Relaxed surfaces of BaGa2Si4 (Fddd)

Miller indices refer to the conventional cell with roughly a = 5.8 Å, b = 19.8 Å, c = 10.8 Å. A slab's termination, or an adsorbate's site, needn't be the most stable one. Unless it was free, the lattice is the bulk crystal's, which may come from another functional.

A (011) slab (6 Ba, 12 Ga and 24 Si atoms), relaxed in r2SCAN:
42
Lattice="5.7519 0 0 0 11.3126 0 0 0 30.1791" pbc="T T F"
Ba 0.931 0.345 8.404
Si 3.05 2.816 9.214
Ga 4.799 4.393 9.214
Si 5.507 8.532 9.332
Ga 3.761 10.079 9.253
Si 1.009 3.374 10.214
Si 4.621 6.557 10.234
Si 1.833 8.995 10.273
Si 3.915 0.953 10.371
Si 2.535 7.014 11.283
Si 0.256 1.456 11.384
Ga 0.652 5.464 11.543
Ga 2.138 11.116 11.638
Ba 3.539 3.547 12.646
Ba 4.998 9.062 12.715
Ga 0.743 1.425 13.845
Ga 2.154 7.074 13.775
Si 0.295 5.478 14.019
Si 2.569 11.123 14.072
Si 4.661 0.361 15.076
Si 1.09 3.542 15.103
Si 3.977 6.055 15.078
Si 1.774 9.161 15.101
Si 3.182 4.093 16.107
Si 5.457 9.738 16.16
Ga 5.009 2.478 16.334
Ga 3.598 8.142 16.404
Ba 2.213 0.356 17.533
Ba 0.754 6.154 17.464
Ga 3.613 4.1 18.541
Ga 5.1 9.752 18.636
Si 5.496 2.447 18.795
Si 3.217 8.202 18.896
Si 1.837 2.95 19.808
Si 3.919 6.221 19.906
Si 1.131 8.659 19.945
Si 4.743 0.529 19.965
Si 0.245 6.684 20.847
Ga 1.991 5.137 20.926
Si 2.702 1.088 20.965
Ga 0.953 10.823 20.965
Ba 4.821 3.559 21.775

A (011) slab (6 Ba, 12 Ga and 24 Si atoms), relaxed in r2SCAN with the first 14 atoms held:
42
Lattice="5.7519 0 0 0 11.3126 0 0 0 29.0624" pbc="T T F"
Ga 2.157 1.786 12.693
Ga 0.719 7.443 12.693
Si 0.326 0.164 12.936
Si 2.55 5.82 12.936
Si 3.988 0.719 13.939
Si 4.64 6.375 13.939
Si 1.764 3.886 14.007
Si 1.112 9.542 14.007
Si 5.426 4.441 15.009
Si 3.202 10.097 15.009
Ga 3.595 2.818 15.253
Ga 5.033 8.474 15.253
Ba 0.719 0.801 16.369
Ba 2.157 6.457 16.369
Si 5.53 3.173 8.175
Ga 3.819 4.775 8.209
Si 3.097 8.829 8.175
Ga 4.809 10.431 8.209
Si 1.819 3.716 9.089
Si 1.057 9.372 9.089
Si 4.643 1.287 9.23
Si 3.984 6.943 9.23
Si 2.53 1.766 10.199
Si 0.346 7.422 10.199
Ga 0.71 0.15 10.454
Ga 2.166 5.806 10.454
Ba 5.066 3.803 11.549
Ba 3.562 9.46 11.549
Ga 5.048 4.467 17.465
Ga 3.58 10.123 17.465
Si 3.123 2.857 17.698
Si 5.505 8.513 17.698
Si 3.866 0.917 18.795
Si 1.062 3.366 18.754
Si 4.762 6.573 18.795
Si 1.814 9.022 18.754
Si 0.192 1.437 19.803
Si 2.684 7.093 19.803
Ga 0.869 5.532 20.109
Ga 2.006 11.189 20.109
Ba 3.784 3.93 20.727
Ba 4.843 9.586 20.727

A (001) slab (4 Ba, 8 Ga and 16 Si atoms), relaxed in r2SCAN:
28
Lattice="5.7519 0 0 -2.8759 9.8977 0 0 0 25.1631" pbc="T T F"
Si -1.061 6.329 8.149
Si -0.377 8.518 8.149
Ga 0.776 0.244 8.441
Ga 0.662 4.705 8.441
Ba 3.595 2.474 8.516
Si 2.504 6.29 8.922
Si 1.81 8.556 8.922
Si 1.141 1.37 10.635
Si 0.297 3.579 10.635
Ga 2.133 5.13 11.156
Ga 2.181 9.717 11.156
Ba -0.719 7.423 11.284
Si 3.224 1.35 11.792
Si 3.966 3.599 11.792
Si 1.786 6.299 13.371
Si 2.528 8.547 13.371
Ba 0.719 2.474 13.879
Ga 3.571 0.181 14.007
Ga 3.619 4.768 14.007
Si -0.297 6.318 14.528
Si -1.141 8.528 14.528
Si 3.942 1.341 16.241
Si 3.248 3.607 16.241
Ba 2.157 7.423 16.647
Ga -0.662 5.193 16.722
Ga -0.776 9.654 16.722
Si 0.377 1.38 17.015
Si 1.061 3.569 17.015

A (133) slab (8 Ba, 16 Ga and 32 Si atoms), relaxed in r2SCAN:
56
Lattice="10.2201 0 0 -2.9365 10.9248 0 0 0 25.9523" pbc="T T F"
Si 6.565 6.795 8.097
Si 6.275 1.457 8.174
Si 8.528 1.809 8.189
Ga 4.673 5.413 8.452
Ba 1.975 2.889 8.636
Si -1.065 3.979 8.579
Ga 2.155 10.433 8.738
Ga 6.796 10.793 8.789
Ba -0.58 7.412 9.14
Si 2.594 6.318 9.183
Si 5.354 3.24 9.338
Si 5.764 8.663 9.297
Si 3.358 8.516 9.507
Ga 7.158 4.9 9.656
Si 3.563 0.166 10.539
Si 1.167 0.114 10.656
Ga -0.315 3.952 10.948
Si 4.167 2.367 11.173
Si 1.61 5.535 11.184
Ba 7.423 1.343 11.395
Ga 7.165 9.08 11.392
Ga 2.157 9.351 11.539
Ba 4.851 6.516 11.939
Si 8.011 5.139 11.984
Si 0.568 1.914 12.095
Ga 2.399 3.532 12.403
Si 0.866 7.415 12.389
Si -1.54 7.36 12.495
Ga 5 2.656 13.55
Si 6.003 9.753 13.457
Si 3.596 9.698 13.563
Si 6.83 4.274 13.857
Si 9.608 1.049 13.968
Ba -0.389 10.596 14.013
Ga 2.306 7.761 14.414
Ba -0.024 4.845 14.557
Ga 7.517 8.033 14.561
Si 5.788 0.652 14.768
Si 3.231 3.821 14.779
Ga 7.714 2.235 15.005
Si 6.232 6.074 15.296
Si 3.836 6.022 15.413
Ga 0.241 1.288 16.296
Si 1.104 8.596 16.445
Si 2.045 2.948 16.615
Si -1.302 8.449 16.655
Ba 5.042 9.7 16.813
Si 1.869 10.794 16.769
Ga 7.886 6.32 17.163
Ga 2.307 6.68 17.214
Ba 5.424 3.299 17.316
Si 8.463 2.209 17.373
Ga 2.726 0.775 17.501
Si -1.13 4.379 17.764
Si 1.123 4.731 17.778
Si -2.103 10.318 17.855

A (031) slab (8 Ba, 16 Ga and 32 Si atoms), relaxed in r2SCAN:
56
Lattice="5.7519 0 0 0 19.1849 0 0 0 25.9804" pbc="T T F"
Ga 1.139 3.152 8.118
Ga 4.613 12.744 8.118
Si 1.45 5.499 8.202
Si 4.302 15.091 8.202
Si 3.31 6.694 8.686
Si 2.442 16.286 8.686
Si 2.854 1.672 8.816
Si 2.897 11.265 8.816
Ba 0.44 8.778 8.852
Ba 5.312 18.37 8.852
Si 4.813 2.86 9.378
Si 0.939 12.452 9.378
Ga 5.176 5.354 9.509
Ga 0.576 14.947 9.509
Si 1.894 0.828 10.81
Ga 3.519 7.943 10.837
Si 3.858 10.421 10.81
Ga 2.232 17.536 10.837
Si 5.524 1.769 11.365
Ba 2.263 4.257 11.394
Si 0.228 11.362 11.365
Ba 3.488 13.85 11.394
Si 5.416 6.628 11.706
Si 0.336 16.221 11.706
Si 1.701 7.631 12.438
Si 4.051 17.223 12.438
Ga 3.669 0.506 12.456
Ga 2.083 10.098 12.456
Ga 4.959 2.947 13.525
Si 4.577 5.414 13.543
Ga 0.793 12.539 13.525
Si 1.175 15.007 13.543
Si 2.54 6.417 14.274
Si 3.212 16.009 14.274
Si 3.104 1.683 14.616
Ba 5.139 8.788 14.586
Si 2.648 11.276 14.616
Ba 0.612 18.38 14.586
Ga 0.644 5.102 15.143
Ga 5.108 14.694 15.143
Si 0.982 2.624 15.17
Si 4.77 12.217 15.17
Ga 2.3 7.691 16.472
Ga 3.452 17.283 16.472
Si 3.815 0.593 16.602
Si 1.937 10.185 16.602
Ba 3.316 4.267 17.128
Ba 2.436 13.86 17.128
Si 0.021 1.78 17.165
Si 5.73 11.373 17.165
Si 0.434 6.351 17.294
Si 5.318 15.944 17.294
Si 4.326 7.546 17.778
Si 1.426 17.139 17.778
Ga 1.737 0.301 17.863
Ga 4.015 9.893 17.863
